Relaxed surfaces of Ta3Au2N (P4132)

Miller indices refer to the conventional cell with roughly a = 7.1 Å. A slab's termination, or an adsorbate's site, needn't be the most stable one. Unless it was free, the lattice is the bulk crystal's, which may come from another functional.

A (210) slab (32 Au, 16 N and 48 Ta atoms), relaxed in r2SCAN:
96
Lattice="7.0953 0 0 0 15.8656 0 0 0 27.3563" pbc="T T F"
Ta 1.501 0.585 7.733
Au 4.733 4.181 7.672
N 2.801 14.904 7.688
Au 1.091 8.62 7.785
Ta 4.101 13.479 7.889
N 0.89 2.593 8.03
Au 2.052 11.297 7.984
Au 2.743 6.084 8.324
Ta 5.497 6.782 8.423
Au 6.438 14.921 8.525
Ta 6.111 2.021 8.819
Ta 0.29 4.549 8.826
Ta 2.715 2.822 8.999
Ta 3.476 8.732 9.026
Ta 3.844 0.217 9.171
Ta 6.814 12.142 9.235
Au 6.075 9.428 9.398
Ta 2.002 13.769 9.49
Au 4.139 11.321 9.808
Ta 0.848 7.242 10.133
N 4.407 2.039 10.199
N 6.233 5.89 10.174
Au 1.057 0.449 10.358
Ta 5.075 4.083 10.507
Ta 1.539 10.172 10.615
Au 4.971 13.779 10.64
Au 2.34 4.97 10.897
N 2.669 8.286 10.919
N 0.929 12.333 10.885
Ta 4.462 6.993 10.965
Au 0.53 2.974 11.172
Ta 5.584 0.677 11.464
Au 3.06 15.276 11.837
Ta 6.212 11.466 11.928
Ta 3.226 2.302 11.994
Ta 0.313 14.132 12.023
Au 6.561 8.618 12.139
Ta 2.661 12.31 12.156
Ta 6.818 5.69 12.251
Ta 3.844 9.672 12.252
Ta 2.077 7.277 12.751
Au 5.775 3.017 13.127
Au 3.947 4.996 13.065
N 4.44 11.519 13.238
Ta 0.871 0.925 13.269
N 6.191 15.472 13.287
Au 1.335 10.068 13.47
Ta 4.981 13.623 13.517
Ta 1.433 3.829 13.839
Au 4.883 7.384 13.886
Ta 4.418 0.662 14.087
N 2.643 1.98 14.07
N 0.893 5.934 14.118
Au 2.227 14.435 14.23
Au 0.399 12.456 14.291
Ta 5.625 10.175 14.605
Ta 0.296 7.78 15.105
Ta 3.27 11.763 15.105
Ta 6.209 5.142 15.201
Au 3.013 8.834 15.217
Ta 3.861 3.32 15.334
Ta 2.664 5.986 15.429
Ta 6.774 15.15 15.363
Au 6.608 2.176 15.519
Ta 2.037 0.909 15.892
Au 4.078 14.478 16.185
N 6.217 9.166 16.437
Ta 0.915 10.459 16.392
N 4.477 5.119 16.471
Au 5.888 12.482 16.459
Au 1.423 3.673 16.717
Ta 5.087 7.28 16.742
Ta 1.528 13.369 16.849
Au 4.605 1.137 16.999
Ta 4.396 10.211 17.224
N 2.685 11.562 17.183
N 0.859 15.413 17.157
Au 0.592 6.131 17.548
Ta 5.55 3.683 17.867
Au 2.527 8.024 17.959
Ta 3.266 5.31 18.121
Ta 0.296 1.37 18.186
Ta 7.023 8.72 18.33
Ta 6.263 14.631 18.357
Ta 3.837 12.904 18.531
Ta 2.563 15.431 18.537
Au 2.891 2.531 18.831
Ta 1.949 10.671 18.933
Au 6.291 11.369 19.033
N 4.437 14.859 19.326
Au 5.6 6.155 19.372
Ta 0.553 3.974 19.468
Ta 5.049 1.002 19.623
Au 4.639 8.832 19.571
N 6.348 2.548 19.668
Au 1.185 13.272 19.685

A (110) slab (24 Au, 12 N and 36 Ta atoms), relaxed in r2SCAN:
72
Lattice="7.0953 0 0 0 10.0343 0 0 0 29.1376" pbc="T T F"
Au 4.073 2.403 7.718
Au 4.796 5.122 7.718
Ta 5.474 7.793 7.694
Ta 3.395 9.767 7.694
Au 6.099 0.454 7.866
Au 2.77 7.072 7.866
N 0.887 3.763 8.612
Ta 1.465 1.676 8.779
Ta 0.309 5.85 8.779
Ta 0.887 8.78 9.094
Ta 6.147 3.334 9.419
Ta 2.723 4.192 9.419
N 2.677 0.006 9.607
N 6.192 7.52 9.607
Ta 4.435 8.78 10.057
Ta 3.794 1.71 10.49
Ta 5.075 5.816 10.49
Au 6.524 0.697 10.627
Au 2.346 6.829 10.627
N 4.435 3.763 10.795
Au 1.262 2.478 11.489
Au 0.511 5.048 11.489
Ta 6.815 7.945 11.619
Ta 2.055 9.615 11.619
Ta 5.632 2.913 12.466
Ta 3.237 4.612 12.466
Au 3.954 7.529 12.667
Au 4.915 10.031 12.667
Au 3.111 1.863 13.318
Au 5.759 5.662 13.318
N 0.887 8.78 13.324
Ta 0.311 0.843 13.738
Ta 1.463 6.683 13.738
Ta 0.887 3.763 14.137
N 6.208 2.515 14.569
N 2.661 5.011 14.569
Ta 6.208 8.343 14.569
Ta 2.661 9.217 14.569
Ta 4.435 3.763 15
Ta 5.011 0.843 15.4
Ta 3.859 6.683 15.4
Au 2.211 1.863 15.819
Au 6.658 5.662 15.819
N 4.435 8.78 15.814
Au 1.367 7.529 16.471
Au 0.406 10.031 16.471
Ta 6.785 2.913 16.672
Ta 2.084 4.612 16.672
Ta 5.602 7.945 17.518
Ta 3.267 9.615 17.518
Au 4.059 2.478 17.649
Au 4.81 5.048 17.649
N 0.887 3.763 18.343
Au 5.893 0.697 18.51
Au 2.976 6.829 18.51
Ta 1.528 1.71 18.648
Ta 0.246 5.816 18.648
Ta 0.887 8.78 19.081
N 2.644 0.006 19.53
N 6.225 7.52 19.53
Ta 6.27 3.334 19.718
Ta 2.599 4.192 19.718
Ta 4.435 8.78 20.043
Ta 3.857 1.676 20.359
Ta 5.013 5.85 20.359
N 4.435 3.763 20.526
Au 6.318 0.454 21.272
Au 2.551 7.072 21.272
Au 1.248 2.403 21.42
Au 0.526 5.122 21.42
Ta 6.943 7.793 21.443
Ta 1.926 9.767 21.443

A (221) slab (40 Au, 20 N and 60 Ta atoms), relaxed in r2SCAN with the first 34 atoms held:
120
Lattice="10.0343 0 0 5.0172 15.0515 0 0 0 26.7256" pbc="T T F"
Ta 9.187 8.204 11.397
Ta 5.424 5.028 11.605
N 11.289 7.526 11.589
Au 9.404 1.256 12.033
N 5.017 12.961 12.18
Ta 10.848 12.961 12.18
Au 4.387 9.614 12.327
N 6.271 3.345 12.771
Ta 10.441 5.842 12.756
Ta 4.17 2.667 12.963
Au 7.526 6.483 13.213
Ta 7.119 9.458 13.171
Au 10.034 10.244 13.218
Au 8.156 12.127 13.216
Ta 6.271 14.487 13.187
Ta 8.373 3.752 13.347
N 2.509 1.254 13.363
Ta 6.712 1.254 13.363
Ta 13.39 13.808 13.379
Ta 1.254 3.073 13.539
Au 3.139 5.433 13.51
Au 5.017 7.316 13.507
Au 12.543 11.077 13.513
Ta 12.136 8.102 13.555
Ta 9.187 14.894 13.762
Ta 5.424 11.718 13.97
N 11.289 14.215 13.954
Au 9.404 7.946 14.398
Ta 5.831 4.599 14.545
N 10.034 4.599 14.545
Au 9.404 1.252 14.692
N 6.271 10.034 15.137
Ta 10.441 12.532 15.121
Ta 4.17 9.356 15.328
Au 9.606 11.422 7.678
Ta 5.72 14.833 7.746
Au 12.961 14.153 8.117
N 11.28 4.86 8.273
Ta 5.32 7.459 8.309
Ta 9.22 4.364 8.43
Au 7.981 7.009 8.386
N 7.576 3.022 8.509
Au 12.637 8.185 8.452
Au 4.78 12.192 8.463
Ta 6.305 1.287 8.598
Ta 3.299 0.399 8.742
Ta 1.572 2.836 8.664
Ta 3.286 5.422 8.714
Ta 12.163 11.12 8.656
Au 7.438 12.742 8.69
Au 10.014 8.899 8.761
Ta 6.262 4.723 8.869
Ta 7.322 9.774 8.954
Ta 9.113 1.606 9.08
Ta 10.422 13.519 9.267
N 1.195 0.858 9.378
Au 4.267 2.912 9.411
Au 4.495 9.758 9.547
Ta 10.907 6.401 9.71
N 5.013 6.231 9.908
N 11.276 11.768 10.406
Ta 5.4 14.224 10.434
Ta 9.173 11.034 10.604
Ta 7.103 2.819 10.787
Au 8.209 5.59 10.758
Au 12.527 14.818 10.802
Ta 6.269 7.801 10.866
Au 10.035 3.617 10.966
N 7.522 9.594 11.025
Ta 11.73 9.634 10.989
Ta 13.369 12.116 11.013
Au 4.998 0.765 11.12
Ta 3.342 7.075 11.053
Au 8.192 13.779 11.115
Ta 2.122 1.407 11.19
Au 2.605 4.269 11.152
Ta 6.275 11.448 11.154
Ta 2.116 1.098 15.509
Ta 11.28 6.132 15.545
Au 5.011 1.736 15.596
Au 7.635 13.29 15.571
Au 3.235 3.829 15.671
Ta 8.371 5.458 15.695
Ta 6.708 7.928 15.71
N 12.537 7.977 15.694
Ta 8.36 10.491 15.66
Au 5.023 13.936 15.739
Ta 11.278 9.763 15.855
Ta 12.134 14.741 15.922
Au 7.554 2.735 15.983
Au 13.226 11.977 15.958
Ta 4.133 6.559 16.126
N 6.263 5.844 16.289
Ta 10.438 3.305 16.365
N 10.042 11.325 16.818
Ta 5.887 11.129 17.029
Au 9.531 7.787 17.198
Au 9.268 14.673 17.325
Ta 5.672 4.062 17.442
N 1.122 1.622 17.531
Ta 9.163 0.869 17.629
Ta 12.32 7.909 17.788
Ta 3.098 2.271 17.873
Ta 11.279 12.855 17.852
Au 2.188 4.972 17.966
Au 4.999 8.691 17.988
Ta 8.321 12.105 18.002
Ta 6.604 14.651 17.964
Ta 7.033 6.61 18.074
Ta 6.272 1.123 18.194
N 12.627 14.514 18.198
Au 9.549 5.326 18.272
Au 7.639 9.372 18.296
Ta 14.266 13.179 18.304
Ta 10.338 10.107 18.432
Au 13.016 10.603 18.354
N 6.273 12.665 18.445
N 4.924 2.597 18.584
Au 8.132 3.131 18.776
Au 4.45 6.147 18.932

A (211) slab (32 Au, 16 N and 48 Ta atoms), relaxed in r2SCAN with the first 32 atoms held:
96
Lattice="10.0343 0 0 0 12.2895 0 0 0 26.5092" pbc="T T F"
Ta 1.254 3.225 11.328
Ta 7.119 7.321 11.309
Au 9.404 5.378 11.438
Ta 5.424 0.512 11.779
N 6.271 2.56 11.798
Au 0 7.936 11.801
Ta 4.17 3.225 12.033
Au 8.156 12.032 12.159
Au 2.509 0.772 12.522
N 2.509 4.609 12.522
Ta 6.712 4.609 12.522
Au 2.509 8.446 12.522
Ta 0.814 10.753 12.522
N 5.017 10.753 12.522
Au 8.156 9.474 12.886
Ta 4.17 5.992 13.012
Au 0 1.281 13.243
N 6.271 6.657 13.247
Ta 5.424 8.705 13.266
Au 9.404 3.839 13.607
Ta 7.119 1.896 13.736
Ta 1.254 5.992 13.716
Ta 8.373 6.657 13.951
Ta 3.356 10.753 13.99
Ta 2.102 3.225 14.206
Ta 6.271 11.418 14.225
Au 4.387 1.281 14.334
Au 5.017 3.839 14.698
Ta 0.407 8.705 14.676
N 1.254 10.753 14.695
Ta 9.187 11.418 14.93
Au 3.139 7.936 15.055
Au 9.918 9.466 7.459
Au 9.416 12.15 7.792
Au 4.062 8.996 7.966
Ta 7.248 10.024 8.12
Ta 1.22 1.946 8.217
Ta 8.479 2.464 8.407
Ta 3.092 6.448 8.43
Ta 1.991 11.331 8.509
Ta 6.292 7.485 8.665
N 1.174 6.683 8.822
Au 4.844 11.513 8.751
Au 3.165 3.813 8.999
Ta 0.442 4.577 8.973
Au 7.628 5.039 9.15
Ta 9.272 7.363 9.164
Au 7.267 0.241 9.479
Ta 1.69 8.75 9.641
N 7.579 8.709 9.724
N 10.013 2.55 9.784
Ta 5.879 2.783 9.767
Au 3.354 1.237 9.897
Ta 9.157 10.091 10.165
Au 5.064 5.394 10.253
N 1.233 10.774 10.377
Ta 0.459 0.515 10.473
Au 4.379 8.026 10.632
Ta 2.086 6.008 10.88
Ta 6.294 10.104 10.864
Ta 3.351 10.744 11.081
Ta 8.371 2.572 11.162
Ta 1.672 0.505 15.405
N 7.581 0.457 15.412
Ta 5.849 6.636 15.411
N 9.985 6.673 15.434
Au 7.553 4.251 15.545
Au 7.62 9.031 15.455
Au 3.184 5.374 15.828
Ta 9.215 1.884 15.898
Au 5.053 9.494 15.999
N 1.292 2.573 16.115
Ta 0.426 4.619 16.164
Ta 6.231 1.782 16.419
Au 4.203 11.98 16.466
Ta 1.847 10.073 16.721
Ta 3.387 2.558 16.94
Ta 8.247 6.667 16.898
Ta 1.273 7.314 17.051
Ta 7.229 11.468 17.219
Ta 5.591 4.58 17.514
Au 9.298 9.201 17.608
Au 0.006 11.92 17.633
N 6.235 6.746 17.668
Ta 4.18 7.308 17.78
Ta 0.855 2.383 18.124
N 5.219 2.661 18.122
Au 8.609 4.119 18.139
N 2.648 8.653 18.073
Ta 6.513 8.821 18.167
Au 2.357 4.81 18.342
Au 2.577 0.289 18.565
Au 8.159 1.441 18.589
Ta 4.056 10.078 18.608
Ta 5.386 0.698 18.734
N 5.952 10.834 18.746

A (221) slab (40 Au, 20 N and 60 Ta atoms), relaxed in r2SCAN with the first 39 atoms held:
120
Lattice="10.0343 0 0 5.0172 15.0515 0 0 0 26.5784" pbc="T T F"
Au 5.017 0.626 11.142
Au 2.509 4.387 11.147
Au 8.156 13.795 11.145
Ta 2.102 1.412 11.189
Ta 6.271 11.435 11.174
Ta 9.187 8.204 11.397
Ta 5.424 5.028 11.605
N 11.289 7.526 11.589
Au 9.404 1.256 12.033
N 5.017 12.961 12.18
Ta 10.848 12.961 12.18
Au 4.387 9.614 12.327
N 6.271 3.345 12.771
Ta 10.441 5.842 12.756
Ta 4.17 2.667 12.963
Au 7.526 6.483 13.213
Ta 7.119 9.458 13.171
Au 10.034 10.244 13.218
Au 8.156 12.127 13.216
Ta 6.271 14.487 13.187
Ta 8.373 3.752 13.347
N 2.509 1.254 13.363
Ta 6.712 1.254 13.363
Ta 13.39 13.808 13.379
Ta 1.254 3.073 13.539
Au 3.139 5.433 13.51
Au 5.017 7.316 13.507
Au 12.543 11.077 13.513
Ta 12.136 8.102 13.555
Ta 9.187 14.894 13.762
Ta 5.424 11.718 13.97
N 11.289 14.215 13.954
Au 9.404 7.946 14.398
Ta 5.831 4.599 14.545
N 10.034 4.599 14.545
Au 9.404 1.252 14.692
N 6.271 10.034 15.137
Ta 10.441 12.532 15.121
Ta 4.17 9.356 15.328
Au 9.547 11.366 7.722
Ta 5.731 14.803 7.725
N 10.002 14.969 7.995
Au 13.091 14.193 8.127
N 11.271 4.874 8.256
Ta 5.308 7.444 8.294
Ta 9.211 4.383 8.424
Au 7.966 6.997 8.381
Au 12.639 8.181 8.421
Au 4.753 12.134 8.432
N 7.584 3.033 8.501
Ta 6.298 1.339 8.581
Ta 12.151 11.076 8.638
Ta 3.228 0.347 8.746
Ta 1.576 2.883 8.669
Ta 3.312 5.423 8.717
Au 7.384 12.682 8.745
Au 10.014 8.872 8.754
Ta 6.245 4.707 8.88
Ta 7.304 9.744 8.95
Ta 9.149 1.626 9.057
Ta 10.551 13.483 9.234
N 1.174 0.878 9.353
Au 4.251 2.886 9.536
Au 4.489 9.731 9.566
Ta 10.917 6.41 9.692
N 5.012 6.229 9.913
N 11.267 11.729 10.412
Ta 5.395 14.23 10.419
Ta 9.156 11.022 10.607
Ta 7.118 2.822 10.814
Au 8.212 5.597 10.759
Au 12.554 14.816 10.777
Ta 6.265 7.792 10.862
Au 10.005 3.603 10.955
N 7.52 9.584 11.03
Ta 11.725 9.634 10.983
Ta 13.37 12.106 11.006
Ta 3.345 7.097 11.05
Ta 2.108 1.09 15.525
Au 5.008 1.738 15.627
Au 3.197 3.788 15.601
Ta 11.294 6.115 15.557
Au 7.65 13.3 15.58
Ta 8.364 5.447 15.702
Ta 6.703 7.92 15.719
N 12.536 7.973 15.701
Ta 8.357 10.493 15.671
Au 5.022 13.937 15.733
Au 7.547 2.74 15.95
Ta 11.283 9.767 15.851
Ta 12.123 14.745 15.938
Au 13.224 11.979 15.96
Ta 4.151 6.549 16.129
Ta 10.447 3.315 16.348
N 6.266 5.798 16.311
N 10.039 11.332 16.821
Ta 5.878 11.122 17.033
Au 9.53 7.781 17.202
Ta 5.495 4.036 17.404
Au 9.254 14.691 17.4
Ta 9.144 0.921 17.618
N 1.115 1.642 17.555
Ta 3.085 2.222 17.838
Ta 12.319 7.878 17.775
Ta 11.276 12.858 17.854
Au 2.38 4.928 17.956
Au 5.002 8.651 17.981
Ta 8.303 12.11 18.013
Ta 6.57 14.642 17.96
Ta 7.107 6.52 18.061
Ta 6.299 1.18 18.152
Au 9.73 5.289 18.207
N 12.601 14.572 18.217
Au 7.634 9.355 18.28
Au 13.022 10.583 18.349
Ta 14.223 13.218 18.282
Ta 10.347 10.101 18.421
N 6.249 12.652 18.442
Au 7.788 3.447 18.693
Au 4.584 6.095 19.022

A (211) slab (32 Au, 16 N and 48 Ta atoms), relaxed in r2SCAN:
96
Lattice="10.0343 0 0 0 12.2895 0 0 0 27.214" pbc="T T F"
Au 9.157 12.015 7.735
Ta 1.275 1.913 7.934
Ta 8.52 2.31 8.108
Au 3.912 9.813 8.131
Ta 1.693 11.36 8.114
Ta 0.443 4.535 8.71
Au 6.587 0.227 8.758
N 1.063 6.654 8.79
Au 7.672 4.871 8.9
Au 3.184 3.626 8.954
Ta 9.156 7.294 8.96
Au 3.677 0.88 9.066
Ta 1.65 8.617 9.343
Ta 5.876 2.819 9.376
N 0.071 2.518 9.517
N 7.717 8.713 9.479
Ta 9.298 10.027 9.724
Au 5.117 5.406 9.926
N 1.341 10.712 10.055
Ta 0.59 0.488 10.167
Au 4.398 8.013 10.211
Ta 2.285 5.892 10.339
Ta 6.39 10.055 10.453
Ta 3.437 10.76 10.673
Ta 8.386 2.555 10.804
Ta 7.024 7.292 10.879
Ta 1.23 3.335 11.146
Au 9.278 5.386 11.099
Ta 5.446 0.509 11.405
N 6.304 2.585 11.425
Au 8.175 12.099 11.402
Au 0.015 7.9 11.594
Ta 4.23 3.27 11.679
Au 2.614 0.908 11.961
N 5.079 10.759 12.11
Ta 6.737 4.628 12.205
N 2.591 4.689 12.188
Au 2.572 8.41 12.152
Ta 0.895 10.733 12.158
Au 8.23 9.615 12.545
Ta 4.245 6.029 12.594
Ta 5.478 8.718 12.838
Au 0.024 1.211 12.886
N 6.336 6.669 12.882
Ta 7.151 1.86 13.319
Au 9.415 3.828 13.278
Ta 1.336 5.998 13.437
Ta 8.418 6.631 13.648
Ta 3.401 10.779 13.566
Ta 6.353 11.412 13.777
Au 4.398 1.292 13.936
Ta 2.134 3.261 13.895
Au 5.041 3.909 14.328
N 1.319 10.741 14.332
Ta 0.461 8.692 14.376
Ta 9.262 11.382 14.62
Au 3.213 7.795 14.669
N 7.608 0.432 15.026
Ta 1.72 0.492 15.009
N 0.062 6.651 15.104
Ta 5.913 6.677 15.056
Au 7.589 9 15.062
Au 7.631 4.213 15.253
Ta 9.247 1.851 15.535
Au 5.032 9.51 15.62
N 1.286 2.536 15.789
Ta 0.429 4.611 15.809
Au 3.158 5.311 15.812
Ta 6.247 1.786 16.068
Au 4.26 12.024 16.115
Ta 2.007 10.118 16.335
Ta 3.369 2.566 16.41
Ta 8.454 6.651 16.541
Ta 1.373 7.355 16.761
Ta 7.302 11.518 16.875
Ta 5.607 4.633 17.047
Au 9.415 9.397 17.003
N 6.358 6.698 17.159
Au 0.099 12.004 17.288
Ta 4.281 7.383 17.49
N 5.088 2.602 17.697
N 2.7 8.697 17.735
Ta 0.859 2.302 17.838
Ta 6.667 8.793 17.871
Au 8.694 4.241 18.148
Au 2.655 0.249 18.314
Au 8.201 1.495 18.26
Ta 4.139 10.116 18.254
N 6.081 10.756 18.424
Ta 5.46 0.585 18.504
Au 1.57 4.893 18.456
Ta 3.502 2.811 19.106
Ta 6.71 6.05 19.1
Au 8.929 7.597 19.083
Ta 6.292 3.208 19.28
Au 4.14 5.395 19.479

A (211) slab (32 Au, 16 N and 48 Ta atoms), relaxed in r2SCAN with the first 38 atoms held:
96
Lattice="10.0343 0 0 0 12.2895 0 0 0 26.1455" pbc="T T F"
Ta 7.119 7.321 10.945
Ta 1.254 3.225 10.965
Au 9.404 5.378 11.074
Ta 5.424 0.512 11.415
N 6.271 2.56 11.435
Au 0 7.936 11.438
Ta 4.17 3.225 11.669
Au 8.156 12.032 11.795
Au 2.509 0.772 12.159
N 2.509 4.609 12.159
Ta 6.712 4.609 12.159
Au 2.509 8.446 12.159
Ta 0.814 10.753 12.159
N 5.017 10.753 12.159
Au 8.156 9.474 12.522
Ta 4.17 5.992 12.648
Au 0 1.281 12.88
N 6.271 6.657 12.883
Ta 5.424 8.705 12.902
Au 9.404 3.839 13.243
Ta 7.119 1.896 13.372
Ta 1.254 5.992 13.353
Ta 8.373 6.657 13.588
Ta 3.356 10.753 13.626
Ta 2.102 3.225 13.842
Ta 6.271 11.418 13.861
Au 4.387 1.281 13.971
Au 5.017 3.839 14.334
Ta 0.407 8.705 14.312
N 1.254 10.753 14.331
Ta 9.187 11.418 14.566
Au 3.139 7.936 14.692
Ta 1.695 0.512 15.055
N 7.526 0.512 15.055
Au 7.526 4.349 15.055
N 0 6.657 15.055
Ta 5.831 6.657 15.055
Au 7.526 8.964 15.055
Au 9.465 11.866 7.515
Au 4.078 9.069 7.68
Ta 1.203 1.901 7.842
Ta 7.087 10.067 7.799
Ta 8.51 2.409 8.036
Ta 3.101 6.481 8.075
Ta 2.059 11.339 8.185
Ta 6.312 7.47 8.319
N 1.162 6.728 8.412
Au 4.849 11.611 8.416
Au 3.154 3.828 8.597
Ta 0.451 4.564 8.586
Au 7.637 4.992 8.781
Ta 9.278 7.327 8.847
Au 7.3 0.249 9.138
N 7.616 8.705 9.323
Ta 1.674 8.762 9.285
N 10.027 2.55 9.42
Ta 5.876 2.761 9.404
Au 3.336 1.28 9.562
Ta 9.183 10.069 9.74
Au 5.068 5.376 9.87
N 1.251 10.788 10.037
Ta 0.462 0.514 10.116
Au 4.382 8.001 10.285
Ta 2.067 6.009 10.496
Ta 6.308 10.079 10.488
Ta 3.355 10.737 10.717
Ta 8.373 2.574 10.789
Au 3.147 5.371 15.442
Ta 9.211 1.888 15.532
Au 5.009 9.531 15.644
N 1.296 2.56 15.752
Ta 0.425 4.583 15.792
Ta 6.275 1.876 16.103
Au 4.237 12.028 16.124
Ta 1.886 10.107 16.336
Ta 3.382 2.575 16.583
Ta 8.245 6.642 16.555
Ta 1.328 7.347 16.696
Ta 7.207 11.484 16.824
Au 9.302 9.25 17.114
Ta 5.536 4.589 17.17
N 6.243 6.726 17.304
Au 0.028 11.943 17.254
Ta 4.194 7.32 17.449
Au 8.287 3.862 17.604
N 2.659 8.685 17.698
Ta 0.807 2.43 17.753
N 5.17 2.631 17.786
Ta 6.528 8.813 17.774
Au 2.715 4.882 18.07
Au 2.574 0.315 18.21
Au 8.154 1.288 18.328
Ta 4.075 10.093 18.254
Ta 5.39 0.698 18.395
Au 0.102 5.671 18.432
N 5.971 10.806 18.378

A (311) slab (40 Au, 20 N and 60 Ta atoms), relaxed in r2SCAN with the first 42 atoms held:
120
Lattice="10.0343 0 0 5.0172 16.64 0 0 0 25.4659" pbc="T T F"
Au 4.387 7.754 10.794
Au 8.156 16.074 10.794
Ta 9.187 5.53 11.006
Ta 12.136 9.69 11.006
Ta 11.289 12.5 11.006
Ta 5.424 15.25 11.035
Au 7.526 3.029 11.061
Ta 8.373 13.114 11.353
Au 5.017 10.209 11.598
N 7.526 6.807 11.729
Ta 11.729 6.807 11.729
Au 5.017 3.405 11.859
Ta 8.373 0.501 12.104
Au 7.526 10.586 12.397
Ta 10.441 15.005 12.423
Ta 1.254 1.114 12.451
Ta 2.102 3.925 12.451
Ta 9.187 8.085 12.451
Au 4.387 5.861 12.663
Au 13.173 14.181 12.663
N 6.271 0.378 12.798
N 11.289 8.698 12.798
Ta 5.831 12.858 12.798
N 10.034 12.858 12.798
Au 9.404 3.215 12.934
Au 13.173 11.535 12.934
Ta 4.17 0.992 13.145
Ta 7.119 5.152 13.145
Ta 6.271 7.962 13.145
Ta 10.441 10.712 13.174
Au 7.526 15.131 13.2
Ta 3.356 8.576 13.492
Au 10.034 5.671 13.737
N 2.509 2.269 13.868
Ta 6.712 2.269 13.868
Au 5.017 15.507 13.999
Ta 8.373 12.603 14.244
Au 2.509 6.048 14.536
Ta 4.17 3.547 14.591
Ta 5.424 10.466 14.562
Ta 11.289 13.216 14.591
Ta 12.136 16.027 14.591
Au 4.912 12.58 7.644
N 7.438 16.002 7.775
Ta 11.609 16.048 7.859
Ta 8.07 9.383 8.045
Au 2.295 3.151 8.121
Au 9.175 11.996 8.115
Au 14.254 15.223 8.176
Ta 4.002 0.421 8.255
Au 8.165 6.65 8.337
Ta 12.195 12.881 8.3
N 6.11 1.23 8.414
Ta 5.392 7.113 8.35
Ta 11.353 10.271 8.435
N 6.161 9.447 8.456
Au 8.435 3.933 8.618
N 5.171 5.156 8.641
Au 2.652 7.734 8.587
Ta 10.862 5.499 8.76
Ta 6.992 14.342 8.784
Ta 4.251 10.13 8.886
Ta 1.166 0.494 9.005
Ta 5.486 3.145 8.972
Ta 8.275 1.072 9.258
Au 9.879 14.462 9.251
Au 10.124 8.022 9.634
Ta 6.707 11.365 9.591
N 12.626 11.354 9.701
Ta 3.374 5.117 9.872
Ta 10.408 2.923 10.275
Ta 4.189 12.652 10.342
Au 12.423 15.061 10.265
Ta 6.325 5.631 10.419
Ta 7.091 8.489 10.354
Au 3.165 2.094 10.479
Au 9.386 10.501 10.473
N 6.289 13.268 10.629
N 9.957 0.747 10.703
Ta 5.812 0.771 10.667
N 11.326 4.898 10.68
Au 9.255 1.321 14.835
Au 8.304 9.757 14.829
N 6.302 4.207 14.921
N 4.963 8.345 14.929
Ta 10.832 8.26 14.86
N 6.262 12.457 14.947
Au 8.193 7.047 15.09
Au 9.374 15.224 15.142
Ta 2.034 0.596 15.226
Ta 1.28 3.436 15.169
Ta 4.158 13.081 15.248
Ta 5.426 6.24 15.312
Au 12.381 10.677 15.446
Ta 8.387 3.972 15.735
N 12.602 14.376 15.905
Au 5.109 1.075 15.96
Ta 6.695 14.334 16.003
Ta 3.109 8.121 16.356
Ta 10.464 5.853 16.594
Ta 6.33 8.62 16.579
Au 9.883 11.33 16.554
Ta 7.024 11.507 16.721
Ta 14.256 15.589 16.717
Ta 5.871 3.616 16.846
N 10.195 3.875 16.976
Au 3.514 5.196 16.98
N 11.209 7.854 17.033
Au 7.631 1.348 17.111
N 6.135 16.281 17.129
Ta 10.398 1.914 17.245
Au 3.142 2.472 17.241
Ta 9.421 8.724 17.154
Ta 11.32 15.445 17.172
Au 4.426 10.483 17.296
Ta 12.177 12.854 17.279
Au 7.335 5.997 17.467
Ta 8.04 16.392 17.546
Au 9.084 13.8 17.58
Au 4.889 13.14 17.962
